Relaxed crystal structures

Sr8Sb5Br (I-4), relaxed in r2SCAN+rVV10:
{"group": "I-4", "cell": {"a": 9.913, "c": 9.979}, "sites": [["Sr", "8g", 0.0715, 0.1727, 0.3003], ["Sr", "8g", 0.0758, 0.3158, 0.9323], ["Sb", "2a", 0, 0, 0], ["Sb", "8g", 0.1309, 0.2495, 0.6173], ["Br", "2c", 0, 0.5, 0.25]]}

Ta2Ir2GaSb (I-42d), relaxed in r2SCAN+rVV10:
{"group": "I-42d", "cell": {"a": 6.086, "c": 12.145}, "sites": [["Ga", "4a", 0, 0, 0], ["Sb", "4b", 0, 0, 0.5], ["Ir", "8d", 0.2471, 0.25, 0.125], ["Ta", "8c", 0, 0, 0.2447]]}

Ta2FeIrGeSb (Pmn21), relaxed in r2SCAN+rVV10:
{"group": "Pmn2_1", "cell": {"a": 4.175, "b": 8.429, "c": 5.946}, "sites": [["Fe", "2a", 0, 0.1273, 0], ["Ir", "2a", 0, 0.6229, 0.0004], ["Sb", "2a", 0, 0.8849, 0.7461], ["Ge", "2a", 0, 0.3658, 0.7589], ["Ta", "2a", 0, 0.8724, 0.2573], ["Ta", "2a", 0, 0.3733, 0.2416]]}

Ta2Co2GaSb (I-42d), relaxed in r2SCAN+rVV10:
{"group": "I-42d", "cell": {"a": 5.792, "c": 11.544}, "sites": [["Ga", "4a", 0, 0, 0], ["Sb", "4b", 0, 0, 0.5], ["Co", "8d", 0.2502, 0.25, 0.125], ["Ta", "8c", 0, 0, 0.2429]]}

Ta2Co2AlSb (I-42d), relaxed in r2SCAN+rVV10:
{"group": "I-42d", "cell": {"a": 5.803, "c": 11.599}, "sites": [["Al", "4a", 0, 0, 0], ["Sb", "4b", 0, 0, 0.5], ["Co", "8d", 0.2468, 0.25, 0.125], ["Ta", "8c", 0, 0, 0.2435]]}

Ta2FeCoSiSb (Pmn21), relaxed in r2SCAN+rVV10:
{"group": "Pmn2_1", "cell": {"a": 4.045, "b": 8.147, "c": 5.763}, "sites": [["Fe", "2a", 0, 0.1369, 0.995], ["Co", "2a", 0, 0.6171, 0.0039], ["Sb", "2a", 0, 0.8773, 0.7532], ["Si", "2a", 0, 0.3755, 0.7534], ["Ta", "2a", 0, 0.8608, 0.2524], ["Ta", "2a", 0, 0.3854, 0.2514]]}

Ta2FeCoGeSb (I212121), relaxed in r2SCAN+rVV10:
{"group": "I2_12_12_1", "cell": {"a": 5.789, "b": 5.788, "c": 11.538}, "sites": [["Fe", "4a", 0.7548, 0, 0.25], ["Co", "4b", 0.25, 0.0056, 0], ["Ge", "4c", 0, 0.25, 0.1258], ["Sb", "4c", 0, 0.25, 0.6252], ["Ta", "4c", 0, 0.25, 0.369], ["Ta", "4c", 0, 0.25, 0.8797]]}

Ta3Co3Sb4 (I-43d), relaxed in r2SCAN+rVV10:
{"group": "I-43d", "cell": {"a": 8.794}, "sites": [["Ta", "12a", 0.375, 0, 0.25], ["Co", "12b", 0.875, 0, 0.25], ["Sb", "16c", 0.0846, 0.0846, 0.0846]]}

W2Fe2GaSb (I-42d), relaxed in r2SCAN+rVV10:
{"group": "I-42d", "cell": {"a": 5.717, "c": 11.391}, "sites": [["Ga", "4a", 0, 0, 0], ["Sb", "4b", 0, 0, 0.5], ["Fe", "8d", 0.2478, 0.25, 0.125], ["W", "8c", 0, 0, 0.2436]]}

Ta2Co2GaSb (P-4m2), relaxed in r2SCAN+rVV10:
{"group": "P-4m2", "cell": {"a": 4.095, "c": 5.778}, "sites": [["Ga", "1a", 0, 0, 0], ["Sb", "1c", 0.5, 0.5, 0.5], ["Co", "2g", 0, 0.5, 0.2524], ["Ta", "1d", 0, 0, 0.5], ["Ta", "1b", 0.5, 0.5, 0]]}

Ta2Co2GaSb (Pmc21), relaxed in r2SCAN+rVV10:
{"group": "Pmc2_1", "cell": {"a": 4.08, "b": 7.138, "c": 6.261}, "sites": [["Ta", "2a", 0, 0.4665, 0.021], ["Co", "2a", 0, 0.8305, 0.1469], ["Ga", "2a", 0, 0.8489, 0.7684], ["Ta", "2b", 0.5, 0.0323, 1.0116], ["Co", "2b", 0.5, 0.6875, 0.8586], ["Sb", "2b", 0.5, 0.6546, 0.2526]]}
